Relaxed structures from a DFT study of interstitial H in amorphous In-Ga-Zn oxide (In:Ga:Zn = 1:2:1)

They can include metastable forms and reference structures, such as a clean host or a free molecule. Learned potentials proposed many of the starting structures, and made any amorphous part.

A periodic cell (Ga36HIn18O99Zn18, charge +1), relaxed in r2SCAN:
172
Lattice="13.0268 0 0 0 13.0268 0 0 0 13.0268" pbc="T T T"
Ga 3.368 8.284 0.027
O 8.497 12.941 0.133
O 12.856 3.829 0.163
Ga 1.41 2.854 0.308
Ga 10.388 8.073 0.365
O 8.127 5.419 0.524
O 7.01 2.549 0.603
O 4.71 9.349 0.647
O 10.19 9.937 0.65
Ga 8.624 1.598 0.702
O 12.368 8.472 0.726
Ga 11.967 10.344 0.727
Ga 11.31 3.13 0.954
O 0.303 11.637 0.962
Ga 1.453 5.958 1.129
Zn 8.797 11.266 1.058
Ga 0.054 0.467 1.213
O 1.717 1.351 1.342
O 2.282 4.307 1.323
O 4.29 2.411 1.472
O 2.916 7.108 1.475
O 7.337 9.934 1.595
O 11.743 1.61 1.875
H 3.361 10.955 1.867
Ga 9.137 5.575 2.013
O 9.697 7.368 2.002
O 10.625 4.486 2.09
Zn 5.664 9.005 2.326
In 3.429 0.621 2.408
Ga 3.771 4.028 2.361
O 5.526 4.565 2.417
O 0.266 6.223 2.458
O 8.534 1.735 2.56
In 6.412 2.323 2.624
O 6.895 7.513 2.579
Ga 8.38 8.63 2.582
O 2.992 11.532 2.557
Zn 12.647 8.131 2.742
O 9.67 11.953 2.741
O 11.965 10.109 2.768
O 5.529 0.325 2.854
In 0.826 11.058 3.05
Ga 2.704 7.843 3.145
O 1.333 9.024 3.205
Ga 6.455 5.896 3.277
O 0.383 0.068 3.444
O 4.188 8.822 3.475
O 8.169 5.182 3.618
In 11.83 5.247 3.608
Ga 9.199 0.426 3.668
Ga 10.466 10.607 3.722
Zn 12.098 1.556 3.757
O 9.166 9.37 4.029
O 3.195 3.94 4.164
O 12.529 3.403 4.267
O 3.182 0.922 4.405
Ga 6.005 12.553 4.444
O 2.392 6.806 4.64
O 12.065 7.138 4.556
O 10.663 0.736 4.749
O 6.07 2.678 4.656
In 3.464 10.241 4.732
O 7.748 0.143 4.784
O 5.548 6.34 4.774
Zn 1.362 3.771 4.89
O 5.472 10.858 4.856
Zn 4.227 2.369 5.139
Zn 3.806 5.546 5.132
O 1.651 11.134 5.09
In 1.446 0.246 5.346
Ga 8.624 4.603 5.382
O 11.191 10.983 5.422
O 10.448 5.051 5.472
Ga 0.725 7.003 5.456
O 8.61 2.815 5.714
Ga 7.144 1.64 5.833
O 1.099 2.224 6.026
O 5.624 0.364 6.101
Zn 11.777 3.555 6.111
O 0.632 5.238 6.071
Zn 10.817 6.949 6.086
Ga 11.201 12.988 6.351
Ga 6.136 6.457 6.507
O 0.499 8.453 6.509
O 3.743 9.112 6.497
In 0.195 10.477 6.631
In 6.025 9.901 6.663
O 7.596 5.378 6.764
In 9.862 10.177 6.829
O 12.973 12.586 6.778
O 9.508 8.158 6.856
O 4.433 5.741 7.033
O 7.834 10.845 7.023
O 11.231 1.776 7.122
O 4.038 2.384 7.105
O 2.651 0.182 7.321
Zn 3.293 7.319 7.346
Zn 9.365 2.305 7.447
O 6.303 8.011 7.448
Ga 4.457 0.527 7.462
Ga 2.164 2.169 7.509
O 10.035 12.227 7.601
O 7.711 1.167 7.661
Ga 8.221 12.421 7.932
O 12.287 3.971 8.011
Ga 0.831 5.047 8.028
O 11.415 6.76 8.12
O 11.763 9.828 8.114
O 2.26 3.867 8.214
O 1.619 6.723 8.152
Ga 3.356 9.871 8.208
O 4.923 10.868 8.207
Zn 4.313 4.178 8.284
O 1.698 10.583 8.261
Zn 12.985 8.051 8.416
Ga 12.307 2.182 8.605
Ga 9.874 7.756 8.618
O 9.277 3.697 8.727
Zn 10.774 5.032 8.843
O 1.004 1.638 8.941
O 6.026 3.479 8.938
In 7.524 4.932 8.999
In 1.45 12.549 8.964
O 3.681 8.276 9.127
O 4.908 0.418 9.22
Zn 5.645 7.961 9.375
O 8.964 6.457 9.501
O 7.64 12.145 9.645
O 9.714 9.282 9.706
In 6.515 1.663 9.761
Zn 6.059 11.037 9.758
O 3.578 5.077 10.021
In 11.416 10.631 10.029
O 12.793 12.212 10.036
O 11.325 1.811 10.085
O 0.76 5.044 10.089
O 6.206 6.257 10.064
In 2.228 6.84 10.235
Zn 2.155 3.694 10.265
O 0.42 7.975 10.336
O 6.575 9.22 10.542
In 9.643 2.886 10.764
O 10.789 4.652 10.767
O 8.22 1.374 10.855
O 2.465 12.372 10.865
Ga 8.397 9.222 10.988
Ga 4.192 12.958 10.952
Ga 11.864 0.373 11.114
Ga 4.865 5.686 11.146
O 10.401 12.226 11.059
O 7.97 4.276 11.153
Ga 8.582 12.549 11.297
O 5.232 11.567 11.463
O 5.062 1.447 11.574
In 9.197 6.001 11.601
In 12.491 5.368 11.684
O 3.818 7.119 11.722
O 12.521 10.19 11.833
O 2.607 2.876 11.944
Zn 1.296 11.195 11.915
O 8.131 10.776 11.963
Ga 0.377 8.438 12.138
O 8.806 7.969 12.24
O 5.267 4.381 12.412
O 12.848 0.989 12.478
O 1.037 6.561 12.478
O 1.974 9.363 12.524
Ga 4.358 2.744 12.605
O 10.992 6.541 12.555
In 6.233 10.19 12.622
Ga 7.084 4.146 12.777
O 9.902 2.66 12.911

A periodic cell (Ga36HIn18O99Zn18, charge +1), relaxed in HSE06:
172
Lattice="13.0268 0 0 0 13.0268 0 0 0 13.0268" pbc="T T T"
Ga 3.361 8.289 0.009
O 8.532 12.937 0.108
O 12.856 3.832 0.18
Ga 1.43 2.901 0.357
Ga 10.384 8.074 0.354
O 8.155 5.392 0.52
O 7.006 2.542 0.601
O 4.72 9.332 0.608
O 10.194 9.93 0.639
Ga 8.621 1.588 0.691
O 12.367 8.469 0.748
Ga 11.966 10.334 0.752
Ga 11.306 3.126 0.956
O 0.236 11.664 1.01
Ga 0.027 0.482 1.128
Zn 8.797 11.259 1.053
Ga 1.452 5.982 1.15
O 1.684 1.359 1.339
O 2.288 4.336 1.36
O 4.27 2.411 1.475
O 2.896 7.148 1.477
O 7.327 9.925 1.574
H 3.308 10.995 1.849
O 11.755 1.607 1.866
Ga 9.139 5.569 2.019
O 9.685 7.359 1.976
O 10.637 4.495 2.09
Zn 5.646 8.988 2.298
In 3.392 0.63 2.418
Ga 3.784 4.029 2.379
O 5.529 4.567 2.409
O 8.516 1.701 2.545
O 0.263 6.227 2.474
O 2.941 11.57 2.533
In 6.405 2.282 2.61
O 6.88 7.504 2.56
Ga 8.364 8.618 2.554
O 5.496 0.316 2.85
Zn 12.645 8.142 2.763
O 11.951 10.108 2.79
O 9.641 11.926 2.756
Ga 2.685 7.886 3.142
In 0.796 11.09 3.075
O 1.317 9.061 3.21
Ga 6.456 5.892 3.272
O 0.399 0.074 3.537
O 4.167 8.868 3.459
O 8.171 5.196 3.621
In 11.839 5.243 3.61
Ga 9.188 0.406 3.665
Zn 12.11 1.542 3.75
Ga 10.442 10.582 3.733
O 9.151 9.337 4.003
O 3.204 3.953 4.172
O 12.53 3.409 4.268
O 3.181 0.934 4.408
Ga 5.977 12.567 4.448
O 6.074 2.663 4.625
O 2.387 6.84 4.631
O 12.074 7.115 4.572
O 10.652 0.726 4.733
O 7.725 0.146 4.768
O 5.559 6.342 4.769
In 3.462 10.234 4.766
Zn 1.365 3.761 4.897
O 5.448 10.881 4.896
Zn 4.234 2.376 5.142
Zn 3.802 5.58 5.118
O 1.663 11.127 5.111
In 1.468 0.238 5.374
Ga 8.621 4.614 5.385
O 11.171 10.969 5.428
O 10.442 5.056 5.471
Ga 0.731 7 5.469
O 8.595 2.832 5.719
Ga 7.148 1.642 5.816
O 1.113 2.217 6.032
O 5.611 0.397 6.093
Zn 11.766 3.56 6.105
O 0.668 5.238 6.084
Zn 10.818 6.951 6.096
Ga 11.205 12.979 6.329
Ga 6.138 6.461 6.501
O 0.48 8.447 6.521
O 3.74 9.11 6.51
In 0.206 10.467 6.646
In 6.046 9.914 6.672
O 7.595 5.387 6.768
O 12.97 12.565 6.783
O 9.529 8.177 6.88
In 9.881 10.188 6.866
O 4.437 5.746 7.022
O 7.851 10.848 7.019
O 11.226 1.783 7.092
O 4.03 2.404 7.112
O 2.67 0.198 7.336
Zn 9.356 2.305 7.445
Zn 3.305 7.319 7.367
O 6.297 8.02 7.429
Ga 4.47 0.567 7.469
Ga 2.156 2.169 7.52
O 7.712 1.16 7.643
O 10.039 12.24 7.585
Ga 8.23 12.426 7.924
O 12.291 3.973 8.011
Ga 0.843 5.037 8.036
O 11.411 6.756 8.137
O 11.77 9.844 8.135
O 1.625 6.713 8.161
Ga 3.373 9.869 8.215
O 4.948 10.838 8.223
O 2.25 3.843 8.26
Zn 4.314 4.189 8.283
O 1.72 10.592 8.253
Zn 12.983 8.035 8.43
Ga 12.29 2.179 8.576
Ga 9.877 7.746 8.632
O 9.28 3.691 8.739
O 0.968 1.603 8.912
O 6.039 3.486 8.938
Zn 10.782 5.023 8.869
In 1.448 12.547 8.944
In 7.536 4.928 9.005
O 3.687 8.277 9.136
O 4.957 0.416 9.209
Zn 5.661 7.963 9.368
O 8.977 6.438 9.508
O 7.677 12.122 9.635
O 9.73 9.256 9.733
In 6.518 1.689 9.771
Zn 6.086 11.037 9.767
O 11.296 1.774 10.037
O 3.586 5.088 10.016
O 0.757 5.061 10.105
O 6.206 6.25 10.054
In 11.427 10.597 10.055
O 12.862 12.142 10.11
In 2.233 6.849 10.231
Zn 2.162 3.728 10.301
O 0.45 7.99 10.345
O 6.585 9.216 10.55
O 8.221 1.367 10.836
In 9.647 2.874 10.766
O 10.798 4.625 10.795
O 2.504 12.361 10.81
Ga 4.217 12.958 10.931
Ga 8.4 9.211 11.001
O 10.409 12.208 11.009
Ga 11.861 0.354 11.067
Ga 4.87 5.691 11.142
O 7.982 4.273 11.157
Ga 8.596 12.536 11.278
O 5.04 1.47 11.55
O 5.264 11.59 11.471
In 9.205 5.994 11.602
In 12.495 5.356 11.698
O 3.8 7.1 11.725
Zn 1.291 11.146 11.778
O 12.508 10.158 11.851
O 2.607 2.911 11.981
O 8.131 10.77 11.96
O 8.791 7.951 12.244
Ga 0.37 8.419 12.156
O 12.799 1.012 12.429
O 5.28 4.38 12.402
O 1.02 6.556 12.5
O 11.014 6.601 12.468
O 1.97 9.359 12.497
Ga 4.361 2.752 12.612
In 6.238 10.191 12.614
Ga 7.092 4.141 12.776
O 9.898 2.656 12.916

A periodic cell (Ga36In18O99Zn18), relaxed in r2SCAN:
171
Lattice="13.0268 0 0 0 13.0268 0 0 0 13.0268" pbc="T T T"
Ga 3.399 8.213 0.033
O 8.483 12.97 0.119
O 12.854 3.829 0.153
Ga 1.404 2.839 0.317
Ga 10.393 8.096 0.378
O 7.015 2.576 0.609
O 8.106 5.476 0.556
O 4.885 9.086 0.587
O 10.23 9.973 0.637
Ga 8.623 1.618 0.713
O 12.383 8.483 0.675
Ga 12.018 10.361 0.659
O 0.37 11.639 0.906
Ga 11.305 3.161 0.96
Zn 8.807 11.282 1.024
Ga 1.457 5.937 1.149
Ga 0.059 0.471 1.267
O 2.275 4.284 1.345
O 1.721 1.352 1.36
O 4.29 2.382 1.494
O 2.932 7.068 1.494
O 7.38 9.967 1.668
O 11.721 1.639 1.876
Ga 9.146 5.629 2.025
O 10.616 4.515 2.102
O 9.704 7.439 2.053
In 3.414 0.509 2.448
Ga 3.764 3.993 2.382
O 5.519 4.568 2.421
Zn 5.677 9.029 2.361
O 0.242 6.209 2.452
O 8.521 1.748 2.569
In 6.387 2.326 2.626
O 6.942 7.558 2.726
Zn 12.688 8.127 2.705
Ga 8.399 8.691 2.669
O 12.046 10.122 2.697
O 2.997 11.522 2.72
O 9.718 12.014 2.692
O 5.544 0.343 2.879
In 0.947 11.049 2.983
Ga 2.752 7.822 3.168
O 1.36 8.978 3.213
Ga 6.462 5.895 3.288
O 0.31 0.048 3.387
O 4.245 8.752 3.54
O 8.18 5.184 3.627
In 11.828 5.24 3.636
Ga 10.597 10.705 3.627
Ga 9.206 0.451 3.671
Zn 12.079 1.551 3.757
O 9.229 9.52 4.099
O 3.186 3.918 4.18
O 12.514 3.388 4.278
O 3.12 0.982 4.425
Ga 6.034 12.544 4.44
In 3.451 10.364 4.54
O 2.395 6.758 4.635
O 12.058 7.144 4.555
O 6.076 2.676 4.673
O 7.771 0.134 4.798
O 10.652 0.742 4.773
O 5.542 6.272 4.788
O 5.497 10.848 4.773
Zn 1.355 3.734 4.906
O 1.581 11.113 5.122
Zn 4.234 2.349 5.157
Zn 3.797 5.506 5.153
In 1.405 0.209 5.326
Ga 8.622 4.601 5.394
Ga 0.729 6.999 5.433
O 11.227 10.974 5.372
O 10.449 5.032 5.488
O 8.604 2.815 5.745
Ga 7.142 1.629 5.846
O 1.046 2.192 6.046
O 5.612 0.348 6.096
Zn 11.772 3.502 6.126
O 0.606 5.229 6.056
Zn 10.854 6.919 6.114
In 9.556 10.139 6.342
O 3.705 9.196 6.429
Ga 11.179 12.953 6.37
Ga 6.116 6.449 6.514
O 0.584 8.438 6.499
In 5.86 9.881 6.613
In 0.149 10.452 6.64
O 7.595 5.392 6.769
O 9.523 8.161 6.823
O 12.946 12.58 6.785
O 7.672 10.848 6.935
O 4.408 5.759 7.048
O 4.043 2.357 7.129
O 11.197 1.728 7.185
O 2.631 0.175 7.344
Zn 3.252 7.368 7.282
O 6.275 8.02 7.423
Ga 4.447 0.483 7.47
Ga 2.156 2.147 7.5
Zn 9.344 2.295 7.484
O 9.953 12.077 7.459
O 7.704 1.132 7.668
Ga 8.191 12.361 7.906
O 12.269 3.949 8.012
Ga 0.814 5.03 8.008
O 11.425 6.763 8.097
O 2.25 3.865 8.162
O 1.623 6.696 8.152
O 11.862 9.713 8.177
Ga 3.308 9.892 8.175
O 4.867 10.91 8.201
Zn 4.304 4.167 8.27
O 1.66 10.589 8.302
Zn 13.025 8.059 8.421
Ga 12.304 2.162 8.643
Ga 9.939 7.857 8.596
O 9.268 3.717 8.738
Zn 10.765 5.059 8.833
O 6.049 3.508 8.921
O 1.026 1.672 8.986
In 7.542 4.981 8.993
In 1.44 12.55 8.999
O 3.669 8.287 9.077
O 4.912 0.418 9.233
Zn 5.624 7.973 9.355
O 8.993 6.528 9.475
O 7.657 12.088 9.633
In 6.505 1.69 9.746
O 9.745 9.311 9.746
Zn 6.032 11.033 9.736
O 12.668 12.34 9.881
O 3.579 4.998 10.015
O 6.191 6.268 10.047
In 11.44 10.656 9.977
O 11.324 1.862 10.143
O 0.754 5.003 10.089
Zn 2.123 3.624 10.238
In 2.233 6.777 10.213
O 0.42 7.891 10.36
O 6.587 9.227 10.513
O 8.223 1.378 10.811
In 9.631 2.925 10.778
O 10.783 4.701 10.76
O 2.453 12.385 10.905
Ga 8.403 9.244 10.98
Ga 4.191 12.962 10.967
Ga 11.84 0.383 11.139
Ga 4.863 5.647 11.12
O 10.393 12.216 11.087
O 7.97 4.322 11.173
Ga 8.577 12.558 11.283
O 5.21 11.545 11.458
O 5.066 1.448 11.583
In 9.2 6.045 11.586
In 12.49 5.396 11.691
O 3.794 7.066 11.686
O 12.605 10.23 11.781
O 2.607 2.867 11.954
O 8.116 10.785 11.986
Ga 0.429 8.446 12.118
Zn 1.4 11.206 12.068
O 8.816 8.002 12.249
O 5.269 4.374 12.415
O 12.834 0.96 12.509
O 1.046 6.543 12.503
O 2.033 9.332 12.543
Ga 4.355 2.734 12.631
O 10.959 6.505 12.642
In 6.23 10.171 12.607
Ga 7.087 4.186 12.806
O 9.887 2.696 12.92

A periodic cell (Ga36In18O99Zn18), relaxed in HSE06:
171
Lattice="13.0268 0 0 0 13.0268 0 0 0 13.0268" pbc="T T T"
Ga 3.401 8.21 0.031
O 8.494 12.969 0.094
O 12.857 3.82 0.16
Ga 1.426 2.871 0.351
Ga 10.392 8.097 0.371
O 7.013 2.579 0.608
O 8.121 5.465 0.559
O 4.891 9.083 0.561
O 10.24 9.97 0.626
Ga 8.615 1.611 0.7
O 12.382 8.479 0.682
Ga 12.025 10.353 0.666
O 0.36 11.646 0.918
Ga 11.304 3.155 0.959
Zn 8.809 11.277 1.01
Ga 0.055 0.476 1.232
Ga 1.461 5.952 1.166
O 1.715 1.353 1.349
O 2.28 4.301 1.372
O 4.283 2.386 1.495
O 2.925 7.089 1.502
O 7.377 9.957 1.649
O 11.736 1.639 1.871
Ga 9.152 5.628 2.029
O 9.694 7.439 2.038
O 10.628 4.523 2.101
Zn 5.665 9.008 2.338
Ga 3.775 3.992 2.395
O 5.521 4.573 2.417
In 3.39 0.508 2.46
O 0.242 6.208 2.463
O 8.502 1.721 2.553
In 6.379 2.296 2.611
O 6.934 7.553 2.715
Zn 12.694 8.13 2.711
Ga 8.387 8.686 2.651
O 12.043 10.131 2.696
O 2.975 11.534 2.731
O 9.698 11.997 2.695
O 5.516 0.336 2.872
In 0.934 11.065 2.996
Ga 2.74 7.846 3.172
O 1.353 8.999 3.211
Ga 6.467 5.89 3.284
O 0.328 0.056 3.413
O 4.231 8.78 3.53
O 8.187 5.198 3.631
In 11.836 5.235 3.636
Ga 10.586 10.693 3.62
Ga 9.191 0.435 3.662
Zn 12.081 1.546 3.753
O 9.215 9.508 4.082
O 3.193 3.924 4.185
O 12.512 3.394 4.284
O 3.113 0.98 4.428
Ga 6.006 12.559 4.444
In 3.442 10.374 4.543
O 6.072 2.656 4.644
O 2.391 6.775 4.632
O 12.068 7.12 4.565
O 7.748 0.138 4.781
O 10.64 0.734 4.754
O 5.554 6.271 4.784
O 5.466 10.873 4.801
Zn 1.356 3.727 4.913
Zn 3.799 5.528 5.137
O 1.584 11.111 5.133
Zn 4.233 2.345 5.158
In 1.408 0.202 5.334
Ga 8.621 4.612 5.398
Ga 0.733 6.993 5.449
O 11.201 10.953 5.364
O 10.444 5.035 5.489
Ga 7.141 1.631 5.832
O 8.583 2.832 5.752
O 1.06 2.182 6.044
O 5.597 0.374 6.094
Zn 11.763 3.513 6.128
O 0.633 5.224 6.071
Zn 10.857 6.923 6.121
In 9.523 10.141 6.308
Ga 11.168 12.947 6.348
O 3.704 9.205 6.434
Ga 6.117 6.451 6.51
O 0.57 8.437 6.503
In 5.847 9.89 6.615
In 0.156 10.45 6.659
O 7.593 5.4 6.774
O 9.543 8.184 6.834
O 12.93 12.566 6.754
O 7.659 10.851 6.915
O 4.411 5.762 7.036
O 4.029 2.372 7.131
O 11.185 1.731 7.166
Zn 3.263 7.369 7.295
O 2.639 0.185 7.368
O 6.265 8.028 7.402
O 9.935 12.074 7.418
Ga 4.447 0.517 7.478
Ga 2.142 2.139 7.511
Zn 9.328 2.296 7.487
O 7.7 1.124 7.651
Ga 8.188 12.358 7.891
O 12.274 3.947 8.018
Ga 0.825 5.019 8.02
O 11.418 6.764 8.108
O 2.242 3.839 8.207
O 1.627 6.687 8.156
O 11.9 9.719 8.21
Ga 3.317 9.891 8.178
O 4.882 10.885 8.22
Zn 4.305 4.175 8.268
O 1.682 10.609 8.296
Zn -0.001 8.051 8.433
Ga 12.285 2.154 8.627
Ga 9.94 7.856 8.602
O 9.266 3.715 8.75
O 6.058 3.513 8.929
Zn 10.773 5.055 8.853
O 0.991 1.639 8.962
In 7.55 4.979 9
In 1.45 12.547 9.018
O 3.674 8.287 9.078
O 4.936 0.42 9.231
Zn 5.64 7.975 9.346
O 9.002 6.518 9.479
O 7.679 12.073 9.619
Zn 6.052 11.032 9.746
In 6.5 1.707 9.754
O 9.763 9.294 9.765
O 12.688 12.311 9.898
O 3.587 5.019 10.01
O 6.191 6.263 10.037
In 11.459 10.637 9.997
O 11.297 1.84 10.118
O 0.753 5.021 10.106
In 2.241 6.787 10.206
Zn 2.135 3.661 10.271
O 0.457 7.903 10.372
O 6.599 9.222 10.518
O 8.22 1.378 10.792
In 9.631 2.921 10.781
O 10.793 4.684 10.779
O 2.472 12.383 10.908
Ga 8.412 9.24 10.985
Ga 4.207 12.96 10.963
Ga 11.83 0.371 11.113
Ga 4.868 5.655 11.119
O 10.393 12.2 11.058
O 7.984 4.328 11.182
Ga 8.584 12.552 11.264
O 5.229 11.556 11.466
O 5.053 1.462 11.571
In 9.212 6.043 11.582
In 12.495 5.385 11.706
O 3.784 7.056 11.691
O 12.613 10.219 11.795
O 2.614 2.895 11.981
O 8.111 10.781 11.98
Ga 0.436 8.437 12.132
Zn 1.409 11.194 12.071
O 8.819 7.991 12.244
O 5.282 4.377 12.404
O 12.799 0.945 12.492
O 1.033 6.538 12.525
Ga 4.364 2.741 12.637
O 10.971 6.528 12.604
O 2.037 9.327 12.552
In 6.234 10.169 12.597
Ga 7.094 4.19 12.808
O 9.885 2.689 12.924

A periodic cell (Ga36HIn18O99Zn18, charge +1), relaxed in r2SCAN:
172
Lattice="13.0268 0 0 0 13.0268 0 0 0 13.0268" pbc="T T T"
Ga 3.39 8.268 0.034
O 8.482 12.967 0.114
O 12.856 3.821 0.153
Ga 1.427 2.884 0.332
Ga 10.384 8.087 0.377
O 7.008 2.573 0.605
O 8.114 5.469 0.554
O 10.211 9.964 0.633
Ga 8.62 1.616 0.702
O 12.373 8.488 0.669
O 4.735 9.329 0.668
Ga 11.993 10.362 0.655
O 0.352 11.628 0.949
Ga 11.303 3.158 0.96
Zn 8.799 11.28 1.018
Ga 1.453 5.964 1.134
Ga 0.058 0.468 1.208
O 1.719 1.357 1.331
O 2.276 4.315 1.36
O 4.293 2.427 1.481
O 2.933 7.092 1.474
O 7.365 9.959 1.656
O 11.751 1.629 1.859
H 3.378 10.96 1.857
Ga 9.149 5.62 2.025
O 10.62 4.506 2.106
O 9.7 7.432 2.055
In 3.424 0.631 2.409
Ga 3.78 4.04 2.381
O 5.532 4.587 2.425
O 0.242 6.229 2.442
Zn 5.68 9.039 2.366
O 3.002 11.535 2.544
O 8.528 1.748 2.56
In 6.407 2.331 2.625
O 6.918 7.562 2.692
Zn 12.663 8.127 2.708
Ga 8.392 8.681 2.662
O 11.995 10.094 2.708
O 9.7 12.001 2.69
O 5.52 0.333 2.851
In 0.846 11.049 3.028
Ga 2.721 7.824 3.142
O 1.352 9.013 3.184
Ga 6.465 5.909 3.301
O 0.369 0.058 3.409
O 4.192 8.809 3.494
O 8.179 5.197 3.63
In 11.834 5.242 3.63
Ga 10.544 10.683 3.638
Ga 9.19 0.44 3.664
Zn 12.088 1.545 3.744
O 9.193 9.499 4.109
O 3.197 3.917 4.178
O 12.523 3.388 4.272
O 3.167 0.904 4.41
Ga 5.983 12.55 4.441
O 2.388 6.764 4.608
O 12.066 7.14 4.564
O 10.657 0.725 4.748
O 6.066 2.666 4.659
In 3.419 10.233 4.718
O 7.738 0.129 4.769
O 5.536 6.321 4.791
O 5.423 10.862 4.83
Zn 1.358 3.761 4.901
Zn 4.223 2.347 5.149
O 1.616 11.128 5.077
Zn 3.798 5.524 5.15
In 1.423 0.231 5.343
Ga 8.623 4.596 5.391
Ga 0.734 6.998 5.445
O 11.23 10.961 5.364
O 10.451 5.025 5.481
O 8.602 2.807 5.728
Ga 7.141 1.623 5.836
O 1.084 2.21 6.031
O 5.61 0.36 6.099
Zn 11.766 3.506 6.117
O 0.63 5.235 6.069
Zn 10.844 6.908 6.112
In 9.603 10.128 6.403
Ga 11.18 12.96 6.356
Ga 6.123 6.452 6.521
O 0.62 8.459 6.487
O 3.726 9.124 6.503
In 0.135 10.452 6.639
In 5.902 9.884 6.657
O 7.591 5.382 6.765
O 9.507 8.141 6.824
O 12.953 12.57 6.755
O 7.703 10.853 6.936
O 4.416 5.745 7.047
O 4.033 2.37 7.117
O 11.204 1.733 7.159
O 2.634 0.176 7.328
Zn 3.266 7.319 7.355
Ga 4.443 0.506 7.467
Ga 2.155 2.164 7.511
Zn 9.345 2.297 7.471
O 6.284 8.012 7.452
O 9.972 12.086 7.468
O 7.71 1.132 7.66
Ga 8.205 12.368 7.911
O 12.27 3.95 8.006
Ga 0.811 5.034 8.029
O 11.427 6.761 8.095
O 11.826 9.705 8.145
O 2.254 3.87 8.201
O 1.607 6.704 8.173
Ga 3.311 9.868 8.23
O 4.869 10.881 8.227
Zn 4.304 4.174 8.287
O 1.666 10.588 8.275
Zn 13.019 8.057 8.41
Ga 12.296 2.166 8.631
Ga 9.927 7.836 8.597
O 9.267 3.709 8.732
Zn 10.761 5.055 8.834
O 6.037 3.507 8.929
O 1.009 1.656 8.96
In 7.539 4.971 8.995
In 1.434 12.55 8.977
O 3.664 8.272 9.13
O 4.91 0.418 9.224
Zn 5.631 7.972 9.381
O 8.997 6.504 9.475
O 7.653 12.086 9.63
In 6.505 1.689 9.743
O 9.721 9.299 9.737
Zn 6.031 11.04 9.759
O 12.658 12.308 9.845
O 3.576 5.05 10.035
In 11.415 10.641 9.959
O 11.31 1.846 10.121
O 0.744 5.017 10.098
O 6.207 6.27 10.062
Zn 2.134 3.663 10.258
In 2.222 6.798 10.251
O 0.42 7.935 10.353
O 6.566 9.228 10.556
O 8.217 1.375 10.814
In 9.629 2.916 10.773
O 10.782 4.689 10.76
O 2.444 12.389 10.882
Ga 8.394 9.24 10.992
Ga 4.181 12.974 10.954
Ga 11.821 0.357 11.095
Ga 4.871 5.68 11.139
O 10.376 12.199 11.059
O 7.969 4.31 11.17
Ga 8.567 12.555 11.281
O 5.205 11.57 11.468
O 5.057 1.461 11.57
In 9.199 6.033 11.586
In 12.48 5.39 11.696
O 3.829 7.116 11.717
O 12.581 10.253 11.783
O 2.614 2.895 11.961
O 8.108 10.785 11.99
Zn 1.351 11.225 12.011
Ga 0.411 8.465 12.115
O 8.813 7.99 12.248
O 5.274 4.396 12.423
O 12.843 0.896 12.456
O 1.049 6.556 12.482
O 2.006 9.366 12.548
Ga 4.368 2.759 12.611
O 10.957 6.495 12.647
In 6.217 10.191 12.62
Ga 7.091 4.185 12.803
O 9.892 2.688 12.918
